Relaxed structures from a DFT study of the reaction Mo(CO)6 → Mo(CO)5* + CO* (dissociative adsorption) on bare Pt(111)

They can include metastable forms and reference structures, such as a clean host or a free molecule. Learned potentials proposed many of the starting structures, and made any amorphous part.

A slab (C6MoO6Pt64), relaxed in r2SCAN+rVV10 with the first 32 atoms held:
77
Lattice="11.1024 0 0 -5.5512 9.615 0 0 0 25" pbc="T T F"
Pt 0 1.603 6
Pt 2.776 1.603 6
Pt 5.551 1.603 6
Pt 8.327 1.603 6
Pt -1.388 4.006 6
Pt 1.388 4.006 6
Pt 4.163 4.006 6
Pt 6.939 4.006 6
Pt -2.776 6.41 6
Pt 0 6.41 6
Pt 2.776 6.41 6
Pt 5.551 6.41 6
Pt -4.163 8.814 6
Pt -1.388 8.814 6
Pt 1.388 8.814 6
Pt 4.163 8.814 6
Pt 1.388 0.801 8.266
Pt 4.163 0.801 8.266
Pt 6.939 0.801 8.266
Pt 9.715 0.801 8.266
Pt 0 3.205 8.266
Pt 2.776 3.205 8.266
Pt 5.551 3.205 8.266
Pt 8.327 3.205 8.266
Pt -1.388 5.609 8.266
Pt 1.388 5.609 8.266
Pt 4.163 5.609 8.266
Pt 6.939 5.609 8.266
Pt -2.776 8.012 8.266
Pt 0 8.012 8.266
Pt 2.776 8.012 8.266
Pt 5.551 8.012 8.266
Pt 0 0 10.496
Pt 2.778 0.009 10.494
Pt 8.324 0.009 10.494
Pt 5.551 0.056 10.535
Pt 1.397 2.402 10.494
Pt 9.705 2.402 10.494
Pt 0 4.81 10.477
Pt 2.824 4.779 10.534
Pt 8.278 4.779 10.534
Pt -1.386 7.211 10.477
Pt 1.386 7.211 10.477
Pt 4.17 7.204 10.494
Pt 6.932 7.204 10.494
Pt 4.189 2.419 10.617
Pt 6.913 2.419 10.617
Pt 5.551 4.778 10.616
Pt -1.336 4.002 12.748
Pt 1.336 4.002 12.748
Pt -2.753 6.458 12.748
Pt 2.753 6.458 12.748
Pt -1.418 8.771 12.748
Pt 1.418 8.771 12.749
Pt 0 1.59 12.785
Pt 2.731 1.577 12.792
Pt 8.372 1.577 12.792
Pt 0 6.411 12.78
Pt 5.551 6.462 12.792
Pt -4.175 8.821 12.786
Pt 4.175 8.821 12.786
Pt 5.551 1.504 13.02
Pt 4.077 4.056 13.019
Pt 7.026 4.056 13.019
C 5.548 0.953 14.882
C 3.602 4.333 14.885
C 7.501 4.331 14.885
Mo 5.553 3.212 15.324
O -2.76 4.814 15.532
O 2.764 4.817 15.533
O -0.005 9.605 15.538
C 4.197 2.429 16.578
C 6.911 2.424 16.572
C 5.553 4.786 16.564
O 3.45 1.998 17.324
O 7.66 1.988 17.313
O 5.552 5.658 17.299

A slab (C6MoO6Pt64), relaxed in r2SCAN+rVV10 with the first 32 atoms held:
77
Lattice="11.1024 0 0 -5.5512 9.615 0 0 0 25" pbc="T T F"
Pt 0 1.602 6
Pt 2.776 1.602 6
Pt 5.551 1.602 6
Pt 8.327 1.602 6
Pt -1.388 4.006 6
Pt 1.388 4.006 6
Pt 4.163 4.006 6
Pt 6.939 4.006 6
Pt -2.776 6.41 6
Pt 0 6.41 6
Pt 2.776 6.41 6
Pt 5.551 6.41 6
Pt -4.163 8.814 6
Pt -1.388 8.814 6
Pt 1.388 8.814 6
Pt 4.163 8.814 6
Pt 1.388 0.801 8.266
Pt 4.163 0.801 8.266
Pt 6.939 0.801 8.266
Pt 9.715 0.801 8.266
Pt 0 3.205 8.266
Pt 2.776 3.205 8.266
Pt 5.551 3.205 8.266
Pt 8.327 3.205 8.266
Pt -1.388 5.609 8.266
Pt 1.388 5.609 8.266
Pt 4.163 5.609 8.266
Pt 6.939 5.609 8.266
Pt -2.776 8.012 8.266
Pt 0 8.012 8.266
Pt 2.776 8.012 8.266
Pt 5.551 8.012 8.266
Pt 0 -0.001 10.509
Pt 2.775 0 10.509
Pt 5.551 0 10.508
Pt 8.327 0.001 10.511
Pt 1.388 2.404 10.508
Pt 4.164 2.404 10.509
Pt 6.94 2.403 10.511
Pt 9.713 2.403 10.511
Pt -2.775 4.808 10.509
Pt 0 4.806 10.509
Pt 2.775 4.807 10.508
Pt 5.551 4.808 10.508
Pt -4.164 7.21 10.51
Pt -1.387 7.211 10.509
Pt 1.388 7.21 10.508
Pt 4.163 7.211 10.509
Pt 0.001 1.602 12.784
Pt 2.778 1.601 12.789
Pt 5.55 1.603 12.792
Pt 8.327 1.602 12.803
Pt -1.387 4.006 12.793
Pt 1.388 4.008 12.79
Pt 4.161 4.005 12.79
Pt 6.939 4.007 12.783
Pt -2.776 6.411 12.791
Pt -0.002 6.407 12.789
Pt 2.777 6.408 12.79
Pt 5.55 6.412 12.79
Pt -4.162 8.812 12.791
Pt -1.389 8.812 12.79
Pt 1.387 8.813 12.783
Pt 4.163 8.812 12.793
O -0.043 1.594 15.761
O 6.947 3.959 15.756
O 1.408 8.839 15.753
C 7.462 0.097 16.294
C 10.052 1.595 16.301
C 7.454 3.088 16.297
Mo 8.321 1.593 17.411
C 9.154 0.143 18.603
C 6.649 1.581 18.603
C 9.146 3.039 18.615
O 5.724 1.573 19.271
O -1.504 3.838 19.292
O 4.062 8.956 19.272

A slab (C6MoO6Pt64), relaxed in r2SCAN+rVV10 with the first 32 atoms held:
77
Lattice="11.1024 0 0 -5.5512 9.615 0 0 0 25" pbc="T T F"
Pt 0 1.603 6
Pt 2.776 1.603 6
Pt 5.551 1.603 6
Pt 8.327 1.603 6
Pt -1.388 4.006 6
Pt 1.388 4.006 6
Pt 4.163 4.006 6
Pt 6.939 4.006 6
Pt -2.776 6.41 6
Pt 0 6.41 6
Pt 2.776 6.41 6
Pt 5.551 6.41 6
Pt -4.163 8.814 6
Pt -1.388 8.814 6
Pt 1.388 8.814 6
Pt 4.163 8.814 6
Pt 1.388 0.801 8.266
Pt 4.163 0.801 8.266
Pt 6.939 0.801 8.266
Pt 9.715 0.801 8.266
Pt 0 3.205 8.266
Pt 2.776 3.205 8.266
Pt 5.551 3.205 8.266
Pt 8.327 3.205 8.266
Pt -1.388 5.609 8.266
Pt 1.388 5.609 8.266
Pt 4.163 5.609 8.266
Pt 6.939 5.609 8.266
Pt -2.776 8.012 8.266
Pt 0 8.012 8.266
Pt 2.776 8.012 8.266
Pt 5.551 8.012 8.266
Pt 0.02 0.047 10.522
Pt 5.549 0.014 10.474
Pt 8.336 0.043 10.511
Pt -1.363 2.43 10.534
Pt -0.03 4.809 10.509
Pt 2.795 4.824 10.499
Pt -4.15 7.245 10.497
Pt -1.409 7.219 10.491
Pt 1.373 7.219 10.477
Pt 4.175 7.236 10.486
Pt 2.791 0.061 10.551
Pt 1.425 2.412 10.585
Pt 4.175 2.437 10.57
Pt 6.963 2.433 10.551
Pt 5.572 4.812 10.561
Pt 8.296 4.796 10.595
Pt 5.65 1.524 12.739
Pt 1.372 4.105 12.754
Pt -2.777 6.449 12.807
Pt -0.026 6.449 12.786
Pt 2.729 6.541 12.758
Pt 5.59 6.508 12.774
Pt -1.371 8.815 12.774
Pt 1.415 8.829 12.764
Pt 4.199 8.833 12.769
Pt -4.129 8.868 12.802
Pt 0.061 1.636 12.91
Pt 8.379 1.612 12.882
Pt -1.388 4.067 12.927
Pt 4.076 4.223 12.865
Pt 2.858 1.668 13.055
Pt 6.867 4.037 13.075
C -1.348 2.428 14.232
Mo 4.921 2.762 14.904
C 3.867 4.561 14.989
C 3.073 1.709 15.178
C 6.688 3.926 15.202
O -1.357 2.413 15.411
C 5.938 1.095 15.527
O 3.347 5.469 15.499
O 2.275 1.241 15.883
O 7.437 4.468 15.906
O 6.484 0.202 15.985
C 4.7 3.066 16.915
O 4.557 3.261 18.022

A slab (C6MoO6Pt64), relaxed in r2SCAN+rVV10 with the first 32 atoms held:
77
Lattice="11.1024 0 0 -5.5512 9.615 0 0 0 25" pbc="T T F"
Pt 0 1.603 6
Pt 2.776 1.603 6
Pt 5.551 1.603 6
Pt 8.327 1.603 6
Pt -1.388 4.006 6
Pt 1.388 4.006 6
Pt 4.163 4.006 6
Pt 6.939 4.006 6
Pt -2.776 6.41 6
Pt 0 6.41 6
Pt 2.776 6.41 6
Pt 5.551 6.41 6
Pt -4.163 8.814 6
Pt -1.388 8.814 6
Pt 1.388 8.814 6
Pt 4.163 8.814 6
Pt 1.388 0.801 8.266
Pt 4.163 0.801 8.266
Pt 6.939 0.801 8.266
Pt 9.715 0.801 8.266
Pt 0 3.205 8.266
Pt 2.776 3.205 8.266
Pt 5.551 3.205 8.266
Pt 8.327 3.205 8.266
Pt -1.388 5.609 8.266
Pt 1.388 5.609 8.266
Pt 4.163 5.609 8.266
Pt 6.939 5.609 8.266
Pt -2.776 8.012 8.266
Pt 0 8.012 8.266
Pt 2.776 8.012 8.266
Pt 5.551 8.012 8.266
Pt 0.007 0.033 10.494
Pt 2.753 0.004 10.494
Pt 5.537 0.004 10.474
Pt 8.334 0.052 10.514
Pt -1.376 2.438 10.537
Pt 4.158 2.413 10.468
Pt 6.95 2.433 10.523
Pt 1.399 2.462 10.548
Pt -2.75 4.824 10.534
Pt 5.584 4.83 10.546
Pt -1.4 7.215 10.487
Pt 1.407 7.228 10.51
Pt 0.024 4.804 10.588
Pt 2.781 4.838 10.564
Pt 4.171 7.217 10.561
Pt 6.891 7.207 10.568
Pt 4.256 3.925 12.721
Pt 0.064 1.635 12.796
Pt 2.787 1.601 12.777
Pt 5.532 1.591 12.756
Pt -2.786 6.486 12.799
Pt -0.052 6.473 12.774
Pt -4.174 8.848 12.807
Pt -1.411 8.839 12.786
Pt 1.341 8.942 12.757
Pt 4.191 8.906 12.771
Pt 8.356 1.627 12.896
Pt 6.972 4.049 12.882
Pt -1.325 4.063 12.93
Pt 2.684 6.62 12.868
Pt 1.461 4.074 13.058
Pt 5.517 6.415 13.067
C 8.364 3.247 14.223
Mo 3.546 5.151 14.898
C 2.483 6.952 14.974
C 1.713 4.091 15.191
C 5.378 6.228 15.182
O 8.33 3.242 15.402
C 4.516 3.458 15.532
O 1.952 7.849 15.494
O 0.931 3.597 15.895
O 6.184 6.673 15.894
O 5.025 2.543 15.986
C 3.358 5.529 16.897
O 3.237 5.776 17.998

A slab (C6MoO6Pt64), relaxed in r2SCAN+rVV10 with the first 32 atoms held:
77
Lattice="11.1024 0 0 -5.5512 9.615 0 0 0 25" pbc="T T F"
Pt 0 1.603 6
Pt 2.776 1.603 6
Pt 5.551 1.603 6
Pt 8.327 1.603 6
Pt -1.388 4.006 6
Pt 1.388 4.006 6
Pt 4.163 4.006 6
Pt 6.939 4.006 6
Pt -2.776 6.41 6
Pt 0 6.41 6
Pt 2.776 6.41 6
Pt 5.551 6.41 6
Pt -4.163 8.814 6
Pt -1.388 8.814 6
Pt 1.388 8.814 6
Pt 4.163 8.814 6
Pt 1.388 0.801 8.266
Pt 4.163 0.801 8.266
Pt 6.939 0.801 8.266
Pt 9.715 0.801 8.266
Pt 0 3.205 8.266
Pt 2.776 3.205 8.266
Pt 5.551 3.205 8.266
Pt 8.327 3.205 8.266
Pt -1.388 5.609 8.266
Pt 1.388 5.609 8.266
Pt 4.163 5.609 8.266
Pt 6.939 5.609 8.266
Pt -2.776 8.012 8.266
Pt 0 8.012 8.266
Pt 2.776 8.012 8.266
Pt 5.551 8.012 8.266
Pt -1.368 2.394 10.493
Pt 1.407 2.393 10.497
Pt 4.185 2.394 10.503
Pt 6.964 2.434 10.546
Pt 0.018 4.796 10.493
Pt 2.801 4.822 10.52
Pt -1.402 7.174 10.546
Pt 1.405 7.205 10.52
Pt 4.175 7.205 10.506
Pt -2.756 9.602 10.503
Pt 0.044 9.59 10.511
Pt 2.789 9.603 10.52
Pt 5.552 9.586 10.52
Pt -2.775 4.807 10.586
Pt 5.578 4.794 10.554
Pt -4.138 7.195 10.554
Pt 5.575 1.549 12.777
Pt 0.053 1.575 12.787
Pt 2.811 1.583 12.792
Pt 8.4 1.574 12.768
Pt -1.303 3.957 12.778
Pt 1.439 3.975 12.788
Pt 4.175 3.959 12.802
Pt 0.06 6.361 12.768
Pt 5.568 6.402 12.776
Pt -4.117 8.829 12.801
Pt -1.33 8.82 12.777
Pt 2.816 6.353 12.885
Pt 1.402 8.806 12.909
Pt 4.233 8.808 12.885
Pt 6.984 3.912 12.99
Pt -2.672 6.418 12.991
C 2.809 7.993 14.197
C 7.097 3.626 15.018
C -2.37 6.466 15.017
Mo 6.692 5.749 15.06
O 2.84 7.974 15.378
O 7.279 2.651 15.629
O -1.437 6.8 15.63
C 4.867 5.21 15.815
C 6.243 7.597 15.817
O 3.885 4.939 16.326
O 5.985 8.582 16.329
C 7.421 5.33 16.899
O 7.875 5.068 17.909

A slab (C6MoO6Pt64), relaxed in r2SCAN+rVV10 with the first 32 atoms held:
77
Lattice="11.1024 0 0 -5.5512 9.615 0 0 0 25" pbc="T T F"
Pt 0 1.602 6
Pt 2.776 1.602 6
Pt 5.551 1.602 6
Pt 8.327 1.602 6
Pt -1.388 4.006 6
Pt 1.388 4.006 6
Pt 4.163 4.006 6
Pt 6.939 4.006 6
Pt -2.776 6.41 6
Pt 0 6.41 6
Pt 2.776 6.41 6
Pt 5.551 6.41 6
Pt -4.163 8.814 6
Pt -1.388 8.814 6
Pt 1.388 8.814 6
Pt 4.163 8.814 6
Pt 1.388 0.801 8.266
Pt 4.163 0.801 8.266
Pt 6.939 0.801 8.266
Pt 9.715 0.801 8.266
Pt 0 3.205 8.266
Pt 2.776 3.205 8.266
Pt 5.551 3.205 8.266
Pt 8.327 3.205 8.266
Pt -1.388 5.609 8.266
Pt 1.388 5.609 8.266
Pt 4.163 5.609 8.266
Pt 6.939 5.609 8.266
Pt -2.776 8.012 8.266
Pt 0 8.012 8.266
Pt 2.776 8.012 8.266
Pt 5.551 8.012 8.266
Pt 0.027 0.011 10.509
Pt 5.592 0.009 10.495
Pt 4.203 2.394 10.496
Pt 0.035 4.804 10.526
Pt 5.561 4.776 10.517
Pt 8.309 4.782 10.529
Pt -1.361 7.197 10.487
Pt 1.42 7.23 10.503
Pt 4.165 7.202 10.482
Pt 6.943 7.192 10.478
Pt -2.747 9.607 10.489
Pt 8.356 0.054 10.563
Pt -1.352 2.402 10.581
Pt 1.403 2.415 10.561
Pt 7.002 2.417 10.611
Pt 2.757 4.778 10.556
Pt -1.356 4.143 12.742
Pt 2.884 1.564 12.763
Pt 5.615 1.554 12.794
Pt 4.143 3.987 12.781
Pt 2.806 6.403 12.801
Pt 5.554 6.416 12.762
Pt -2.706 6.452 12.76
Pt 0.074 6.458 12.79
Pt -4.053 8.71 12.753
Pt 4.202 8.748 12.774
Pt -1.3 8.809 12.783
Pt 1.459 8.819 12.809
Pt 0.165 1.412 12.868
Pt 6.95 4.009 12.947
Pt 8.484 1.602 13.087
Pt 1.398 3.985 13.063
C 6.573 4.138 14.742
Mo -0.626 2.895 14.91
C 0.413 1.079 14.97
C 8.687 1.767 15.21
C 1.256 3.898 15.165
O 0.941 0.177 15.484
C -1.481 4.633 15.557
O 7.91 1.268 15.92
O 6.344 4.203 15.858
O 2.075 4.322 15.877
O -1.903 5.59 16.02
C -0.402 2.549 16.909
O -0.26 2.326 18.013
